Relaxed structures from a DFT study of these cases:
- pseudomorphic Cu on Ni(110)
- Cu (Fm-3m)

They can include metastable forms and reference structures, such as a clean host or a free molecule. Learned potentials proposed many of the starting structures, and made any amorphous part.

Whole layers (CuNi11, net moment 8.2 μB), relaxed in r2SCAN+rVV10 with the first 3 atoms held:
12
Lattice="2.4508 0 0 0 3.4659 0 0 0 34.3" pbc="T T F"
Ni 0 0 2
Ni 1.225 1.733 3.225
Ni 0 0 4.451
Ni 1.226 1.733 5.682
Ni 0.001 3.465 6.899
Ni 1.227 1.732 8.134
Ni 0.002 3.464 9.345
Ni 1.228 1.732 10.578
Ni 0.002 3.464 11.801
Ni 1.227 1.731 13.018
Ni 0.002 3.464 14.251
Cu 1.227 1.731 15.47

Whole layers (CuNi11, net moment 6.8 μB), relaxed in PBEsol with the first 3 atoms held:
12
Lattice="2.4489 0 0 0 3.4632 0 0 0 34.2732" pbc="T T F"
Ni 0 0 1.998
Ni 1.224 1.732 3.223
Ni 0 0 4.447
Ni 1.224 1.732 5.681
Ni 0 0 6.892
Ni 1.224 1.732 8.126
Ni 0 0 9.342
Ni 1.224 1.732 10.571
Ni 0 0 11.793
Ni 1.224 1.732 13.014
Ni 0 0 14.252
Cu 1.224 1.732 15.463

Whole layers (CuNi11, net moment 6.8 μB), relaxed in rev-vdW-DF2 with the first 3 atoms held:
12
Lattice="2.473 0 0 0 3.4973 0 0 0 34.6108" pbc="T T F"
Ni 0 0 2.018
Ni 1.236 1.749 3.255
Ni 0 0 4.491
Ni 1.236 1.749 5.738
Ni 0 0 6.961
Ni 1.236 1.749 8.208
Ni 0 0 9.436
Ni 1.236 1.749 10.677
Ni 0 0 11.911
Ni 1.236 1.749 13.146
Ni 0 0 14.394
Cu 1.236 1.749 15.634

Whole layers (CuNi11, net moment 7.2 μB), relaxed in RPBE with the first 3 atoms held:
12
Lattice="2.5128 0 0 0 3.5536 0 0 0 35.1678" pbc="T T F"
Ni 0 0 2.051
Ni 1.256 1.777 3.307
Ni 0 0 4.563
Ni 1.256 1.777 5.831
Ni 0 0 7.072
Ni 1.257 1.777 8.34
Ni 0.001 0 9.587
Ni 1.257 1.777 10.848
Ni 0.001 0 12.101
Ni 1.257 1.776 13.356
Ni 0.001 0 14.619
Cu 1.257 1.776 15.88

Whole layers (Cu2Ni11, net moment 6.7 μB), relaxed in PBEsol with the first 3 atoms held:
13
Lattice="2.4489 0 0 0 3.4632 0 0 0 34.2732" pbc="T T F"
Ni 0 0 1.998
Ni 1.224 1.732 3.223
Ni 0 0 4.447
Ni 1.224 1.732 5.681
Ni 0 0 6.891
Ni 1.224 1.732 8.121
Ni 0 0 9.344
Ni 1.224 1.732 10.562
Ni 0 0 11.794
Ni 1.224 1.732 13.015
Ni 0 0 14.222
Cu 1.224 1.732 15.521
Cu 0 0 16.714

Whole layers (Cu2Ni11, net moment 6.7 μB), relaxed in rev-vdW-DF2 with the first 3 atoms held:
13
Lattice="2.473 0 0 0 3.4973 0 0 0 34.6108" pbc="T T F"
Ni 0 0 2.018
Ni 1.236 1.749 3.255
Ni 0 0 4.491
Ni 1.236 1.749 5.739
Ni 0 0 6.961
Ni 1.236 1.749 8.204
Ni 0 0 9.439
Ni 1.236 1.749 10.669
Ni 0 0 11.914
Ni 1.236 1.748 13.147
Ni 0 0 14.366
Cu 1.236 1.749 15.681
Cu 0 0 16.904

Whole layers (Cu2Ni11, net moment 7.1 μB), relaxed in RPBE with the first 3 atoms held:
13
Lattice="2.5128 0 0 0 3.5536 0 0 0 35.1678" pbc="T T F"
Ni 0 0 2.051
Ni 1.256 1.777 3.307
Ni 0 0 4.563
Ni 1.256 1.776 5.832
Ni 0 3.553 7.072
Ni 1.256 1.776 8.336
Ni 0 3.553 9.593
Ni 1.256 1.776 10.841
Ni 0 3.552 12.108
Ni 1.256 1.775 13.359
Ni 0 3.552 14.595
Cu 1.256 1.775 15.936
Cu 0 3.552 17.175

Whole layers (Cu2Ni11, net moment 8.2 μB), relaxed in r2SCAN+rVV10 with the first 3 atoms held:
13
Lattice="2.4508 0 0 0 3.4659 0 0 0 34.3" pbc="T T F"
Ni 0 0 2
Ni 1.225 1.733 3.225
Ni 0 0 4.451
Ni 1.225 1.733 5.688
Ni 0 0 6.909
Ni 1.225 1.733 8.133
Ni 0 0 9.369
Ni 1.225 1.733 10.581
Ni 0 0 11.819
Ni 1.225 1.733 13.031
Ni 0 0 14.26
Cu 1.225 1.733 15.477
Cu 1.225 0 16.986

Whole layers (Cu2Ni11, net moment 8.2 μB), relaxed in r2SCAN+rVV10 with the first 3 atoms held:
13
Lattice="2.4508 0 0 0 3.4659 0 0 0 34.3" pbc="T T F"
Ni 0 0 2
Ni 1.225 1.733 3.225
Ni 0 0 4.451
Ni 1.225 1.733 5.688
Ni 0 0 6.906
Ni 1.225 1.733 8.136
Ni 0 0 9.365
Ni 1.225 1.733 10.588
Ni 0 0 11.808
Ni 1.225 1.733 13.069
Ni 0 0 14.186
Cu 0 1.733 15.717
Cu 1.225 0 16.787

Whole layers (Cu2Ni11, net moment 8.3 μB), relaxed in r2SCAN+rVV10 with the first 3 atoms held:
13
Lattice="2.4508 0 0 0 3.4659 0 0 0 34.3" pbc="T T F"
Ni 0 0 2
Ni 1.225 1.733 3.225
Ni 0 0 4.451
Ni 1.225 1.733 5.688
Ni 0 0 6.906
Ni 1.225 1.733 8.136
Ni 0 0 9.363
Ni 1.225 1.733 10.589
Ni 0 0 11.802
Ni 1.225 1.733 13.076
Ni 0 0 14.174
Cu 0 1.733 15.707
Cu 0 0 17.235

Whole layers (Cu2Ni11, net moment 8.2 μB), relaxed in r2SCAN+rVV10 with the first 3 atoms held:
13
Lattice="2.4508 0 0 0 3.4659 0 0 0 34.3" pbc="T T F"
Ni 0 0 2
Ni 1.225 1.733 3.225
Ni 0 0 4.451
Ni 1.225 1.733 5.684
Ni 2.45 0 6.903
Ni 1.224 1.733 8.131
Ni 2.449 0 9.358
Ni 1.224 1.733 10.575
Ni 2.449 0 11.813
Ni 1.224 1.733 13.032
Ni 2.449 0 14.231
Cu 1.224 1.733 15.545
Cu 2.45 0 16.735

Whole layers (Cu3Ni11, net moment 6.7 μB), relaxed in PBEsol with the first 3 atoms held:
14
Lattice="2.4489 0 0 0 3.4632 0 0 0 34.2732" pbc="T T F"
Ni 0 0 1.998
Ni 1.224 1.732 3.223
Ni 0 0 4.447
Ni 1.224 1.732 5.68
Ni 0 0 6.891
Ni 1.224 1.732 8.125
Ni 0 0 9.341
Ni 1.224 1.732 10.569
Ni 2.449 0 11.794
Ni 1.224 1.732 13.017
Ni 2.448 0 14.237
Cu 1.224 1.732 15.504
Cu 2.449 0 16.82
Cu 1.224 1.732 18.029

Whole layers (Cu3Ni11, net moment 6.7 μB), relaxed in rev-vdW-DF2 with the first 3 atoms held:
14
Lattice="2.473 0 0 0 3.4973 0 0 0 34.6108" pbc="T T F"
Ni 0 0 2.018
Ni 1.236 1.749 3.255
Ni 0 0 4.491
Ni 1.236 1.749 5.737
Ni 0 0 6.959
Ni 1.236 1.749 8.206
Ni 0 0 9.434
Ni 1.236 1.749 10.673
Ni 0 0 11.911
Ni 1.236 1.749 13.146
Ni 0 0 14.378
Cu 1.236 1.749 15.661
Cu 0 0 16.997
Cu 1.236 1.749 18.238

Whole layers (Cu3Ni11, net moment 7.1 μB), relaxed in RPBE with the first 3 atoms held:
14
Lattice="2.5128 0 0 0 3.5536 0 0 0 35.1678" pbc="T T F"
Ni 0 0 2.051
Ni 1.256 1.777 3.307
Ni 0 0 4.563
Ni 1.256 1.777 5.831
Ni 0 0 7.071
Ni 1.256 1.777 8.338
Ni 2.512 0 9.586
Ni 1.256 1.777 10.845
Ni 2.512 0 12.102
Ni 1.256 1.777 13.357
Ni 2.512 0 14.606
Cu 1.256 1.777 15.914
Cu 2.512 0 17.275
Cu 1.256 1.777 18.535

Whole layers (Cu3Ni11, net moment 8.1 μB), relaxed in r2SCAN+rVV10 with the first 3 atoms held:
14
Lattice="2.4508 0 0 0 3.4659 0 0 0 34.3" pbc="T T F"
Ni 0 0 2
Ni 1.225 1.733 3.225
Ni 0 0 4.451
Ni 1.225 1.731 5.684
Ni 0 0.003 6.901
Ni 1.225 1.736 8.132
Ni 0 0.001 9.356
Ni 1.225 1.734 10.573
Ni 0 0.002 11.811
Ni 1.225 1.735 13.014
Ni 0 0.001 14.255
Cu 1.225 1.734 15.459
Cu 1.225 0.001 17.002
Cu 1.225 1.734 18.532

Whole layers (Cu3Ni11, net moment 8 μB), relaxed in r2SCAN+rVV10 with the first 3 atoms held:
14
Lattice="2.4508 0 0 0 3.4659 0 0 0 34.3" pbc="T T F"
Ni 0 0 2
Ni 1.225 1.733 3.225
Ni 0 0 4.451
Ni 1.225 1.733 5.681
Ni 0 0 6.897
Ni 1.225 1.733 8.131
Ni 0 0 9.344
Ni 1.225 1.733 10.572
Ni 0 0 11.798
Ni 1.225 1.733 13.018
Ni 0 0 14.232
Cu 1.225 1.733 15.506
Cu 0 0 16.818
Cu 1.225 1.733 18.026

Whole layers (Cu3Ni11, net moment 8.1 μB), relaxed in r2SCAN+rVV10 with the first 3 atoms held:
14
Lattice="2.4508 0 0 0 3.4659 0 0 0 34.3" pbc="T T F"
Ni 0 0 2
Ni 1.225 1.733 3.225
Ni 0 0 4.451
Ni 1.225 1.731 5.685
Ni 0 0.003 6.899
Ni 1.225 1.737 8.134
Ni 0 0.003 9.353
Ni 1.225 1.736 10.58
Ni 0 0.004 11.795
Ni 1.225 1.737 13.057
Ni 0 0.004 14.18
Cu 0 1.737 15.695
Cu 1.225 0.004 16.759
Cu 1.225 1.737 18.284

Whole layers (Cu3Ni11, net moment 8.2 μB), relaxed in r2SCAN+rVV10 with the first 3 atoms held:
14
Lattice="2.4508 0 0 0 3.4659 0 0 0 34.3" pbc="T T F"
Ni 0 0 2
Ni 1.225 1.733 3.225
Ni 0 0 4.451
Ni 1.225 1.731 5.685
Ni 0 0.003 6.9
Ni 1.225 1.737 8.135
Ni 0 0.002 9.354
Ni 1.225 1.735 10.582
Ni 0 0.002 11.794
Ni 1.225 1.735 13.068
Ni 0 0.002 14.167
Cu 0 1.735 15.691
Cu 0 0.002 17.257
Cu 1.225 1.735 18.328

Whole layers (Cu3Ni11, net moment 8.2 μB), relaxed in r2SCAN+rVV10 with the first 3 atoms held:
14
Lattice="2.4508 0 0 0 3.4659 0 0 0 34.3" pbc="T T F"
Ni 0 0 2
Ni 1.225 1.733 3.225
Ni 0 0 4.451
Ni 1.225 1.73 5.685
Ni 0 0.002 6.901
Ni 1.225 1.736 8.136
Ni 0 0.001 9.356
Ni 1.225 1.734 10.583
Ni 0 0.002 11.799
Ni 1.225 1.734 13.067
Ni 0 0.002 14.173
Cu 0 1.734 15.687
Cu 0 0.002 17.247
Cu 0 1.735 18.775

Whole layers (CuNi11, net moment 8.3 μB), relaxed in r2SCAN+rVV10 with the first 3 atoms held:
12
Lattice="2.4508 0 0 0 3.4659 0 0 0 34.3" pbc="T T F"
Ni 0 0 2
Ni 1.225 1.733 3.225
Ni 0 0 4.451
Ni 1.225 1.733 5.679
Ni 0.001 3.465 6.903
Ni 1.227 1.732 8.124
Ni 0.002 3.465 9.345
Ni 1.228 1.732 10.581
Ni 0.002 0 11.794
Ni 1.226 1.734 13.023
Cu 0.001 0.001 14.305
Ni 1.226 1.734 15.435

Whole layers (CuNi11, net moment 6.9 μB), relaxed in PBEsol with the first 3 atoms held:
12
Lattice="2.4489 0 0 0 3.4632 0 0 0 34.2732" pbc="T T F"
Ni 0 0 1.998
Ni 1.224 1.732 3.223
Ni 0 0 4.447
Ni 1.224 1.732 5.68
Ni 2.448 0 6.895
Ni 1.223 1.732 8.125
Ni 2.447 0 9.345
Ni 1.223 1.732 10.582
Ni 2.447 0 11.796
Ni 1.222 1.732 13.018
Cu 2.447 0 14.307
Ni 1.222 1.732 15.428

Whole layers (CuNi11, net moment 6.9 μB), relaxed in rev-vdW-DF2 with the first 3 atoms held:
12
Lattice="2.473 0 0 0 3.4973 0 0 0 34.6108" pbc="T T F"
Ni 0 0 2.018
Ni 1.236 1.749 3.255
Ni 0 0 4.491
Ni 1.236 1.749 5.739
Ni 2.472 0 6.966
Ni 1.235 1.749 8.209
Ni 2.471 0 9.441
Ni 1.235 1.749 10.692
Ni 2.471 0 11.918
Ni 1.234 1.749 13.153
Cu 2.471 0 14.458
Ni 1.234 1.749 15.597

Whole layers (CuNi11, net moment 7.2 μB), relaxed in RPBE with the first 3 atoms held:
12
Lattice="2.5128 0 0 0 3.5536 0 0 0 35.1678" pbc="T T F"
Ni 0 0 2.051
Ni 1.256 1.777 3.307
Ni 0 0 4.563
Ni 1.256 1.777 5.83
Ni 0 0 7.075
Ni 1.256 1.777 8.336
Ni 0 0 9.589
Ni 1.256 1.777 10.858
Ni 2.512 0 12.101
Ni 1.256 1.777 13.359
Cu 2.512 0 14.684
Ni 1.256 1.777 15.832
